Relaxed structures from a DFT study of Mo at the Σ11 (113)[1-10] symmetric tilt grain boundary in fcc Cu

They can include metastable forms and reference structures, such as a clean host or a free molecule. Learned potentials proposed many of the starting structures, and made any amorphous part.

A periodic cell (Cu107Mo), relaxed in r2SCAN:
108
Lattice="10.727 0 0 0 10.727 0 0 0 10.727" pbc="T T T"
Cu 0 0 -0.001
Cu 3.574 0 0.001
Mo 7.151 0 0
Cu 1.788 1.789 0
Cu 5.329 1.819 0
Cu 8.969 1.819 -0.001
Cu 0.011 3.588 -0.001
Cu 3.562 3.588 0.001
Cu 7.15 3.575 0.001
Cu 1.787 5.363 0
Cu 5.363 5.363 0.001
Cu 3.563 7.138 0.001
Cu 7.151 7.152 -0.001
Cu 1.787 8.938 0
Cu 5.332 8.908 0.001
Cu 8.972 8.908 0
Cu 1.786 -0.001 1.79
Cu 8.969 0.001 1.818
Cu 0.008 1.794 1.794
Cu 3.566 1.792 1.795
Cu 7.148 1.818 1.818
Cu 1.788 3.579 1.791
Cu 5.356 3.584 1.795
Cu 8.942 3.585 1.793
Cu 0.001 5.363 1.791
Cu 3.571 5.364 1.791
Cu 7.15 5.363 1.788
Cu 1.786 7.149 1.79
Cu 5.358 7.142 1.795
Cu 8.944 7.14 1.794
Cu 0.007 8.934 1.794
Cu 3.566 8.932 1.794
Cu 7.152 8.908 1.819
Cu 5.332 10.726 1.818
Cu 0.013 0 3.589
Cu 3.562 -0.001 3.589
Cu 7.15 -0.001 3.575
Cu 1.786 1.791 3.579
Cu 5.357 1.793 3.586
Cu 8.943 1.794 3.584
Cu 0.001 3.579 3.578
Cu 3.572 3.579 3.578
Cu 7.151 3.589 3.588
Cu 1.786 5.364 3.578
Cu 5.361 5.362 3.579
Cu 8.942 5.363 3.579
Cu 0.002 7.148 3.578
Cu 3.573 7.148 3.579
Cu 7.15 7.138 3.589
Cu 1.788 8.934 3.58
Cu 5.358 8.933 3.585
Cu 8.943 8.934 3.584
Cu 1.787 0 5.364
Cu 5.362 0 5.365
Cu 8.94 -0.001 5.362
Cu 0 1.791 5.362
Cu 3.572 1.792 5.364
Cu 7.151 1.789 5.363
Cu 1.786 3.579 5.363
Cu 5.36 3.577 5.364
Cu 8.942 3.579 5.364
Cu 0.002 5.365 5.363
Cu 3.573 5.362 5.364
Cu 7.151 5.363 5.364
Cu 1.788 7.147 5.364
Cu 5.36 7.147 5.363
Cu 8.941 7.149 5.364
Cu 0.003 8.934 5.363
Cu 3.574 8.935 5.365
Cu 7.151 8.938 5.364
Cu 0.013 0 7.138
Cu 3.562 0 7.138
Cu 1.786 1.792 7.147
Cu 5.359 1.792 7.143
Cu 8.944 1.793 7.142
Cu 0.001 3.579 7.148
Cu 3.573 3.578 7.149
Cu 7.152 3.588 7.138
Cu 1.788 5.362 7.149
Cu 5.36 5.363 7.148
Cu 8.941 5.364 7.148
Cu 0.003 7.148 7.149
Cu 3.574 7.147 7.149
Cu 7.151 7.138 7.139
Cu 1.788 8.935 7.148
Cu 5.359 8.933 7.143
Cu 8.945 8.934 7.141
Cu 7.152 0 7.152
Cu 1.788 0 8.938
Cu 8.97 0 8.909
Cu 0.009 1.794 8.933
Cu 3.567 1.793 8.933
Cu 7.15 1.818 8.908
Cu 1.789 3.577 8.937
Cu 5.358 3.586 8.933
Cu 8.943 3.584 8.932
Cu 0.004 5.362 8.936
Cu 3.573 5.363 8.936
Cu 7.152 5.364 8.939
Cu 1.787 7.147 8.936
Cu 5.359 7.142 8.934
Cu 8.945 7.143 8.932
Cu 0.009 8.934 8.932
Cu 3.566 8.932 8.934
Cu 7.154 8.908 8.909
Cu 5.332 10.725 8.909
Cu 8.938 5.363 10.726
Cu 0.013 7.138 10.726

A periodic cell (Cu108Mo), relaxed in r2SCAN:
109
Lattice="10.727 0 0 0 10.727 0 0 0 10.727" pbc="T T T"
Cu 3.532 0.046 0.034
Cu 0.045 0.054 0.035
Cu 0.043 3.536 0.036
Cu 3.532 3.541 0.03
Mo 1.791 1.792 1.779
Cu 4.121 1.796 1.773
Cu 7.148 1.794 1.778
Cu 10.186 1.793 1.784
Cu 5.456 3.689 1.778
Cu 8.843 3.686 1.779
Cu 1.785 4.123 1.778
Cu 7.15 5.425 1.777
Cu 3.678 5.463 1.781
Cu 10.62 5.465 1.778
Cu 1.786 7.158 1.778
Cu 5.417 7.156 1.778
Cu 8.882 7.158 1.778
Cu 3.679 8.85 1.779
Cu 7.15 8.89 1.78
Cu 10.619 8.851 1.776
Cu 1.785 10.189 1.78
Cu 5.457 10.627 1.778
Cu 8.844 10.628 1.78
Cu 0.041 0.046 3.527
Cu 3.529 0.052 3.52
Cu 0.04 3.542 3.525
Cu 3.527 3.533 3.522
Cu 7.149 3.612 3.597
Cu 5.369 5.378 3.595
Cu 8.929 5.379 3.596
Cu 3.605 7.158 3.598
Cu 7.149 7.156 3.598
Cu 10.696 7.158 3.597
Cu 5.37 8.937 3.595
Cu 8.928 8.935 3.595
Cu 7.149 10.702 3.597
Cu 5.455 1.793 3.672
Cu 8.841 1.796 3.672
Cu 1.787 5.463 3.671
Cu 1.786 8.851 3.674
Cu 1.778 1.794 4.111
Cu 3.676 1.794 5.448
Cu 7.149 1.795 5.41
Cu 5.369 3.609 5.362
Cu 8.928 3.611 5.363
Cu 1.786 3.687 5.449
Cu 3.603 5.377 5.362
Cu 7.148 5.383 5.37
Cu 10.697 5.38 5.364
Cu 1.785 7.157 5.41
Cu 5.375 7.157 5.368
Cu 8.922 7.157 5.369
Cu 3.603 8.938 5.363
Cu 7.149 8.931 5.37
Cu 10.696 8.936 5.364
Cu 1.786 10.628 5.449
Cu 5.369 10.705 5.362
Cu 8.929 10.704 5.364
Cu 10.618 1.793 5.452
Cu 1.786 1.794 7.142
Cu 5.416 1.794 7.141
Cu 8.883 1.793 7.143
Cu 3.603 3.612 7.141
Cu 7.151 3.612 7.143
Cu 10.696 3.612 7.143
Cu 1.784 5.424 7.142
Cu 5.377 5.384 7.141
Cu 8.923 5.384 7.143
Cu 3.605 7.155 7.141
Cu 7.149 7.157 7.142
Cu 10.694 7.159 7.143
Cu 1.788 8.89 7.142
Cu 5.376 8.93 7.141
Cu 8.922 8.931 7.143
Cu 3.603 10.703 7.141
Cu 7.148 10.702 7.141
Cu 10.695 10.703 7.143
Cu 3.68 1.795 8.832
Cu 10.622 1.794 8.836
Cu 1.787 3.687 8.835
Cu 1.786 10.628 8.835
Cu 7.151 1.793 8.874
Cu 5.37 3.611 8.92
Cu 8.93 3.609 8.923
Cu 3.603 5.378 8.921
Cu 7.15 5.384 8.915
Cu 10.696 5.377 8.922
Cu 1.787 7.157 8.874
Cu 5.377 7.157 8.915
Cu 8.924 7.158 8.916
Cu 3.602 8.935 8.92
Cu 7.151 8.931 8.914
Cu 10.697 8.938 8.921
Cu 5.371 10.703 8.921
Cu 8.931 10.705 8.922
Cu 1.792 1.795 10.175
Cu 5.458 1.792 10.609
Cu 8.845 1.794 10.614
Cu 1.786 5.463 10.612
Cu 1.785 8.851 10.612
Cu 7.15 3.612 10.687
Cu 5.371 5.379 10.689
Cu 8.929 5.378 10.689
Cu 3.603 7.156 10.687
Cu 7.149 7.159 10.686
Cu 10.694 7.156 10.686
Cu 5.37 8.935 10.688
Cu 8.93 8.937 10.689
Cu 7.151 10.703 10.687

A periodic cell (Cu175Mo, net moment 0.4 μB), relaxed in r2SCAN with the first 24 atoms held:
176
Lattice="5.0567 -8.3857 0 5.0567 8.3857 0 0 0 24.0057" pbc="T T T"
Cu 5.689 -6.271 0
Cu 1.896 -2.078 0
Cu 4.424 -2.078 0
Cu 6.953 -2.078 0
Cu 3.16 2.115 0
Cu 5.689 2.115 0
Cu 8.217 2.115 0
Cu 4.424 6.308 0
Cu 3.16 -3.997 1.195
Cu 5.689 -3.997 1.195
Cu 1.896 0.196 1.195
Cu 4.425 0.196 1.195
Cu 6.953 0.196 1.195
Cu 9.481 0.196 1.195
Cu 3.16 4.389 1.195
Cu 5.689 4.389 1.195
Cu 3.16 -3.997 22.811
Cu 5.689 -3.997 22.811
Cu 1.896 0.196 22.811
Cu 4.425 0.196 22.811
Cu 6.953 0.196 22.811
Cu 9.481 0.196 22.811
Cu 3.16 4.389 22.811
Cu 5.689 4.389 22.811
Cu 4.427 -5.914 2.2
Cu 3.164 -1.721 2.2
Cu 5.692 -1.721 2.201
Cu 8.218 -1.721 2.2
Cu 1.9 2.472 2.2
Cu 4.428 2.472 2.202
Cu 6.957 2.471 2.202
Cu 5.691 6.663 2.198
Cu 4.431 -3.623 3.325
Cu 6.957 -3.623 3.325
Cu 0.637 0.571 3.321
Cu 3.166 0.57 3.325
Cu 5.694 0.569 3.316
Cu 8.222 0.569 3.326
Cu 4.428 4.763 3.323
Cu 6.959 4.762 3.322
Cu 5.698 -5.534 4.369
Cu 1.905 -1.342 4.364
Cu 4.435 -1.341 4.369
Cu 6.96 -1.342 4.37
Cu 3.168 2.853 4.37
Cu 5.698 2.854 4.366
Cu 8.228 2.853 4.37
Cu 4.433 7.044 4.365
Cu 3.173 -3.239 5.466
Cu 5.7 -3.244 5.471
Cu 1.908 0.95 5.464
Cu 4.443 0.953 5.456
Cu 6.959 0.953 5.458
Cu 9.494 0.95 5.465
Cu 3.171 5.146 5.467
Cu 5.701 5.145 5.463
Cu 4.439 -5.146 6.527
Cu 6.969 -5.145 6.527
Cu 0.647 -0.958 6.516
Cu 3.18 -0.956 6.52
Cu 5.705 -0.957 6.525
Cu 8.23 -0.955 6.522
Cu 4.442 3.239 6.52
Cu 6.966 3.238 6.52
Cu 5.707 -7.043 7.607
Cu 1.917 -2.857 7.615
Cu 4.445 -2.854 7.628
Cu 6.97 -2.854 7.63
Cu 3.189 1.335 7.602
Cu 5.706 1.332 7.619
Cu 8.225 1.337 7.606
Cu 4.441 5.529 7.617
Cu 3.175 -4.762 8.667
Cu 5.709 -4.765 8.678
Cu 1.916 -0.576 8.652
Cu 4.444 -0.57 8.673
Cu 6.975 -0.57 8.675
Cu 9.504 -0.573 8.654
Cu 3.188 3.622 8.666
Cu 5.71 3.609 8.661
Cu 4.433 -6.677 9.759
Cu 3.177 -2.461 9.792
Cu 5.712 -2.469 9.799
Cu 8.249 -2.459 9.791
Cu 1.933 1.706 9.755
Cu 4.453 1.718 9.791
Cu 6.97 1.72 9.793
Cu 5.713 5.885 9.771
Cu 4.437 -4.382 10.802
Cu 6.991 -4.382 10.8
Cu 0.656 -0.264 10.781
Cu 3.173 -0.186 10.809
Cu 5.71 -0.198 10.809
Cu 8.248 -0.184 10.811
Cu 4.459 3.999 10.802
Cu 6.969 4.001 10.803
Mo 5.721 -6.39 12.003
Cu 1.926 -2.131 12.004
Cu 4.448 -2.105 12.004
Cu 6.988 -2.106 12.003
Cu 3.23 2.106 12.001
Cu 5.721 2.074 12.004
Cu 8.213 2.109 12.006
Cu 4.454 6.254 12.002
Cu 4.442 -4.38 13.206
Cu 6.995 -4.385 13.205
Cu 0.663 -0.265 13.224
Cu 3.182 -0.186 13.196
Cu 5.721 -0.199 13.198
Cu 8.258 -0.184 13.197
Cu 4.464 3.999 13.204
Cu 6.974 4.001 13.204
Cu 4.44 -6.677 14.248
Cu 3.18 -2.461 14.216
Cu 5.718 -2.469 14.208
Cu 8.252 -2.461 14.214
Cu 4.458 1.718 14.214
Cu 6.975 1.72 14.216
Cu 5.715 5.885 14.236
Cu 1.938 1.706 14.25
Cu 3.18 -4.763 15.34
Cu 5.715 -4.765 15.328
Cu 4.45 -0.571 15.332
Cu 6.98 -0.57 15.333
Cu 3.191 3.622 15.341
Cu 5.714 3.609 15.346
Cu 1.921 -0.575 15.353
Cu 9.508 -0.574 15.353
Cu 5.711 -7.043 16.399
Cu 1.92 -2.857 16.39
Cu 4.449 -2.854 16.378
Cu 6.973 -2.854 16.377
Cu 3.192 1.336 16.402
Cu 5.711 1.332 16.387
Cu 8.23 1.336 16.402
Cu 4.444 5.529 16.39
Cu 4.442 -5.146 17.48
Cu 6.972 -5.145 17.48
Cu 0.651 -0.958 17.49
Cu 3.183 -0.956 17.486
Cu 5.708 -0.957 17.482
Cu 8.233 -0.956 17.486
Cu 4.445 3.239 17.488
Cu 6.971 3.237 17.486
Cu 3.177 -3.239 18.539
Cu 5.703 -3.243 18.536
Cu 1.91 0.95 18.541
Cu 4.445 0.953 18.549
Cu 6.962 0.953 18.549
Cu 9.496 0.95 18.542
Cu 3.174 5.146 18.539
Cu 5.704 5.144 18.542
Cu 5.699 -5.534 19.637
Cu 1.907 -1.342 19.642
Cu 4.437 -1.341 19.637
Cu 6.963 -1.341 19.637
Cu 3.169 2.852 19.636
Cu 5.7 2.854 19.64
Cu 8.23 2.852 19.637
Cu 4.435 7.043 19.642
Cu 4.431 -3.623 20.682
Cu 6.959 -3.623 20.681
Cu 0.638 0.57 20.685
Cu 3.166 0.569 20.681
Cu 5.695 0.57 20.691
Cu 8.224 0.569 20.68
Cu 4.43 4.762 20.683
Cu 6.962 4.762 20.684
Cu 4.427 -5.914 21.806
Cu 3.165 -1.721 21.806
Cu 5.692 -1.721 21.804
Cu 8.219 -1.721 21.806
Cu 1.9 2.472 21.806
Cu 4.427 2.471 21.804
Cu 6.956 2.471 21.804
Cu 5.692 6.664 21.807

A periodic cell (Cu175Mo), relaxed in r2SCAN with the first 24 atoms held:
176
Lattice="5.0567 -8.3857 0 5.0567 8.3857 0 0 0 24.0057" pbc="T T T"
Cu 5.689 -6.271 0
Cu 1.896 -2.078 0
Cu 4.424 -2.078 0
Cu 6.953 -2.078 0
Cu 3.16 2.115 0
Cu 5.689 2.115 0
Cu 8.217 2.115 0
Cu 4.424 6.308 0
Cu 3.16 -3.997 1.195
Cu 5.689 -3.997 1.195
Cu 1.896 0.196 1.195
Cu 4.425 0.196 1.195
Cu 6.953 0.196 1.195
Cu 9.481 0.196 1.195
Cu 3.16 4.389 1.195
Cu 5.689 4.389 1.195
Cu 3.16 -3.997 22.811
Cu 5.689 -3.997 22.811
Cu 1.896 0.196 22.811
Cu 4.425 0.196 22.811
Cu 6.953 0.196 22.811
Cu 9.481 0.196 22.811
Cu 3.16 4.389 22.811
Cu 5.689 4.389 22.811
Cu 4.429 -5.912 2.2
Cu 3.162 -1.721 2.197
Cu 5.692 -1.721 2.202
Cu 8.219 -1.721 2.202
Cu 1.899 2.473 2.201
Cu 4.426 2.473 2.2
Cu 6.956 2.476 2.2
Cu 5.691 6.665 2.197
Cu 4.431 -3.618 3.324
Cu 6.958 -3.623 3.327
Cu 0.638 0.572 3.322
Cu 3.165 0.572 3.322
Cu 5.699 0.574 3.314
Cu 8.218 0.574 3.315
Cu 4.428 4.768 3.324
Cu 6.957 4.766 3.322
Cu 5.696 -5.527 4.37
Cu 1.904 -1.338 4.362
Cu 4.435 -1.336 4.366
Cu 6.962 -1.336 4.369
Cu 3.17 2.859 4.371
Cu 5.697 2.857 4.365
Cu 8.225 2.858 4.365
Cu 4.432 7.05 4.367
Cu 4.446 0.955 5.449
Cu 3.171 -3.233 5.461
Cu 5.702 -3.233 5.471
Cu 1.908 0.965 5.455
Cu 6.964 0.954 5.461
Cu 9.483 0.956 5.451
Cu 3.17 5.153 5.472
Cu 5.7 5.152 5.463
Cu 4.432 -5.136 6.518
Cu 6.966 -5.139 6.529
Cu 0.653 -0.946 6.514
Cu 3.171 -0.947 6.513
Cu 5.702 -0.945 6.526
Cu 8.234 -0.944 6.528
Cu 4.444 3.248 6.519
Cu 6.967 3.238 6.514
Cu 5.685 -7.046 7.592
Cu 1.913 -2.869 7.615
Cu 4.43 -2.833 7.616
Cu 6.97 -2.834 7.626
Cu 3.193 1.338 7.59
Cu 5.711 1.344 7.616
Cu 8.225 1.346 7.617
Cu 4.454 5.554 7.617
Cu 3.173 -4.763 8.67
Cu 5.689 -4.731 8.66
Cu 1.915 -0.605 8.665
Cu 4.441 -0.567 8.674
Cu 6.97 -0.563 8.676
Cu 9.501 -0.566 8.677
Cu 5.713 3.62 8.67
Cu 3.198 3.656 8.659
Cu 4.41 -6.674 9.803
Cu 3.183 -2.494 9.801
Cu 5.701 -2.463 9.8
Cu 8.245 -2.463 9.802
Mo 1.919 1.725 9.81
Cu 4.482 1.706 9.798
Cu 6.974 1.713 9.8
Cu 5.709 5.891 9.802
Cu 4.448 -4.407 10.815
Cu 6.972 -4.337 10.838
Cu 0.63 -0.243 10.834
Cu 3.204 -0.244 10.833
Cu 5.719 -0.211 10.821
Cu 8.229 -0.207 10.821
Cu 4.444 3.976 10.813
Cu 6.976 3.975 10.815
Cu 5.707 -6.32 12.047
Cu 1.926 -2.142 12.012
Cu 4.464 -2.149 12.021
Cu 6.982 -2.097 12.024
Cu 3.204 2.06 12.046
Cu 5.726 2.06 12.018
Cu 8.242 2.062 12.02
Cu 4.444 6.234 12.02
Cu 4.449 -4.409 13.216
Cu 6.986 -4.394 13.21
Cu 0.663 -0.213 13.217
Cu 3.19 -0.214 13.217
Cu 5.717 -0.206 13.215
Cu 8.25 -0.207 13.216
Cu 4.462 3.976 13.215
Cu 6.982 3.981 13.206
Cu 4.446 -6.678 14.239
Cu 3.186 -2.485 14.217
Cu 5.718 -2.487 14.22
Cu 8.245 -2.487 14.22
Cu 1.924 1.71 14.225
Cu 4.46 1.708 14.239
Cu 6.982 1.707 14.222
Cu 5.718 5.901 14.217
Cu 3.182 -4.772 15.344
Cu 5.713 -4.774 15.34
Cu 1.922 -0.582 15.347
Cu 4.45 -0.584 15.342
Cu 6.977 -0.584 15.344
Cu 9.507 -0.584 15.343
Cu 3.186 3.613 15.341
Cu 5.718 3.615 15.345
Cu 5.709 -7.058 16.388
Cu 1.918 -2.861 16.389
Cu 4.446 -2.863 16.386
Cu 6.974 -2.863 16.39
Cu 3.183 1.329 16.387
Cu 5.715 1.331 16.396
Cu 8.234 1.33 16.396
Cu 4.446 5.523 16.387
Cu 4.443 -5.155 17.484
Cu 6.971 -5.155 17.484
Cu 0.649 -0.963 17.489
Cu 3.179 -0.962 17.489
Cu 5.705 -0.961 17.486
Cu 8.236 -0.961 17.486
Cu 4.442 3.231 17.484
Cu 6.972 3.233 17.49
Cu 3.175 -3.245 18.542
Cu 5.702 -3.246 18.54
Cu 1.91 0.948 18.541
Cu 4.438 0.947 18.54
Cu 9.495 0.946 18.54
Cu 3.175 5.14 18.54
Cu 5.702 5.14 18.542
Cu 6.967 0.946 18.551
Cu 5.699 -5.536 19.639
Cu 1.907 -1.343 19.641
Cu 4.436 -1.345 19.641
Cu 6.963 -1.344 19.638
Cu 3.17 2.85 19.64
Cu 5.698 2.848 19.639
Cu 8.229 2.848 19.639
Cu 4.433 7.04 19.641
Cu 4.431 -3.626 20.684
Cu 6.959 -3.625 20.682
Cu 0.638 0.568 20.682
Cu 3.167 0.567 20.683
Cu 5.693 0.567 20.686
Cu 8.226 0.567 20.685
Cu 4.431 4.759 20.684
Cu 6.96 4.761 20.682
Cu 4.427 -5.914 21.807
Cu 3.164 -1.722 21.807
Cu 5.693 -1.723 21.807
Cu 8.219 -1.723 21.806
Cu 1.899 2.469 21.806
Cu 4.428 2.471 21.807
Cu 6.956 2.47 21.805
Cu 5.691 6.663 21.806

A periodic cell (Cu175Mo), relaxed in r2SCAN with the first 24 atoms held:
176
Lattice="5.0567 -8.3857 0 5.0567 8.3857 0 0 0 24.0057" pbc="T T T"
Cu 5.689 -6.271 0
Cu 1.896 -2.078 0
Cu 4.424 -2.078 0
Cu 6.953 -2.078 0
Cu 3.16 2.115 0
Cu 5.689 2.115 0
Cu 8.217 2.115 0
Cu 4.424 6.308 0
Cu 3.16 -3.997 1.195
Cu 5.689 -3.997 1.195
Cu 1.896 0.196 1.195
Cu 4.425 0.196 1.195
Cu 6.953 0.196 1.195
Cu 9.481 0.196 1.195
Cu 3.16 4.389 1.195
Cu 5.689 4.389 1.195
Cu 3.16 -3.997 22.811
Cu 5.689 -3.997 22.811
Cu 1.896 0.196 22.811
Cu 4.425 0.196 22.811
Cu 6.953 0.196 22.811
Cu 9.481 0.196 22.811
Cu 3.16 4.389 22.811
Cu 5.689 4.389 22.811
Cu 4.425 -5.913 2.192
Cu 3.163 -1.721 2.199
Cu 5.693 -1.718 2.201
Cu 8.22 -1.722 2.203
Cu 1.901 2.472 2.2
Cu 4.428 2.472 2.2
Cu 6.961 2.473 2.191
Cu 5.691 6.668 2.201
Cu 4.43 -3.619 3.321
Cu 6.957 -3.618 3.325
Cu 0.636 0.573 3.324
Cu 3.167 0.57 3.319
Cu 5.698 0.572 3.322
Cu 8.224 0.571 3.324
Cu 4.432 4.768 3.325
Cu 6.958 4.766 3.322
Cu 5.689 -5.532 4.353
Cu 1.906 -1.337 4.367
Cu 4.435 -1.336 4.364
Cu 6.965 -1.335 4.375
Cu 3.171 2.862 4.358
Cu 5.709 2.853 4.35
Cu 8.227 2.851 4.363
Cu 4.433 7.05 4.376
Cu 3.173 -3.244 5.457
Cu 5.695 -3.231 5.462
Cu 1.915 0.958 5.457
Cu 4.435 0.956 5.455
Cu 6.965 0.961 5.47
Cu 9.497 0.961 5.472
Cu 3.172 5.149 5.473
Cu 5.707 5.153 5.464
Cu 4.433 -5.142 6.521
Cu 6.948 -5.15 6.497
Cu 3.177 -0.972 6.518
Cu 0.66 -0.932 6.521
Cu 5.695 -0.934 6.521
Cu 8.233 -0.936 6.529
Cu 4.458 3.233 6.494
Cu 6.974 3.242 6.52
Cu 5.709 -7.042 7.634
Cu 1.922 -2.855 7.622
Cu 4.438 -2.852 7.622
Cu 6.954 -2.821 7.611
Cu 3.18 1.293 7.61
Cu 5.704 1.342 7.631
Cu 8.234 1.345 7.631
Cu 4.463 5.565 7.61
Cu 3.183 -4.77 8.675
Cu 5.676 -4.766 8.683
Cu 1.914 -0.59 8.681
Cu 4.451 -0.589 8.682
Cu 6.973 -0.564 8.682
Cu 9.503 -0.564 8.682
Mo 3.184 3.615 8.698
Cu 5.747 3.615 8.677
Cu 4.443 -6.676 9.813
Cu 3.188 -2.49 9.801
Cu 5.716 -2.488 9.804
Cu 8.242 -2.45 9.832
Cu 1.901 1.678 9.829
Cu 4.47 1.678 9.828
Cu 6.984 1.707 9.812
Cu 5.715 5.896 9.801
Cu 4.438 -4.406 10.823
Cu 0.641 -0.232 10.825
Cu 3.184 -0.226 10.817
Cu 5.727 -0.231 10.825
Cu 8.241 -0.187 10.833
Cu 6.999 3.978 10.821
Cu 6.941 -4.393 10.865
Cu 4.496 3.99 10.862
Cu 5.717 -6.329 12.022
Cu 1.925 -2.134 12.008
Cu 4.456 -2.133 12.011
Cu 6.989 -2.129 12.031
Cu 3.195 2.068 12.017
Cu 5.727 2.054 12.023
Cu 8.25 2.071 12.029
Cu 4.449 6.255 12.029
Cu 4.465 -4.4 13.211
Cu 6.988 -4.405 13.244
Cu 0.667 -0.209 13.209
Cu 3.192 -0.209 13.206
Cu 5.716 -0.209 13.21
Cu 8.248 -0.212 13.219
Cu 4.451 3.981 13.241
Cu 6.975 3.986 13.209
Cu 4.454 -6.679 14.22
Cu 3.188 -2.483 14.215
Cu 5.717 -2.482 14.218
Cu 8.245 -2.483 14.236
Cu 1.927 1.705 14.222
Cu 4.453 1.705 14.222
Cu 6.982 1.707 14.221
Cu 5.716 5.905 14.217
Cu 3.186 -4.772 15.336
Cu 1.922 -0.582 15.341
Cu 4.45 -0.583 15.341
Cu 6.975 -0.579 15.345
Cu 9.509 -0.579 15.345
Cu 5.71 -4.777 15.352
Cu 3.187 3.607 15.356
Cu 5.72 3.609 15.353
Cu 5.71 -7.056 16.39
Cu 1.917 -2.862 16.383
Cu 4.447 -2.863 16.383
Cu 6.971 -2.864 16.392
Cu 3.182 1.327 16.389
Cu 5.71 1.33 16.391
Cu 8.239 1.333 16.388
Cu 4.449 5.522 16.392
Cu 4.439 -5.155 17.489
Cu 6.971 -5.156 17.489
Cu 0.651 -0.962 17.488
Cu 3.179 -0.962 17.483
Cu 5.706 -0.962 17.488
Cu 8.235 -0.961 17.484
Cu 4.443 3.231 17.491
Cu 6.975 3.232 17.49
Cu 3.174 -3.244 18.535
Cu 5.701 -3.246 18.543
Cu 1.911 0.947 18.541
Cu 4.437 0.947 18.542
Cu 6.967 0.947 18.542
Cu 9.495 0.946 18.542
Cu 3.174 5.141 18.541
Cu 5.704 5.14 18.544
Cu 5.699 -5.538 19.637
Cu 1.908 -1.344 19.64
Cu 4.434 -1.344 19.64
Cu 6.963 -1.345 19.64
Cu 3.171 2.848 19.641
Cu 5.7 2.848 19.639
Cu 8.228 2.848 19.645
Cu 4.435 7.041 19.64
Cu 4.428 -3.625 20.683
Cu 6.958 -3.626 20.683
Cu 0.639 0.566 20.683
Cu 3.166 0.568 20.684
Cu 5.694 0.567 20.683
Cu 8.223 0.567 20.684
Cu 4.431 4.76 20.683
Cu 6.961 4.76 20.683
Cu 4.43 -5.915 21.806
Cu 3.164 -1.721 21.807
Cu 5.692 -1.723 21.805
Cu 8.22 -1.723 21.806
Cu 1.898 2.471 21.805
Cu 4.427 2.472 21.807
Cu 6.954 2.471 21.806
Cu 5.692 6.663 21.805
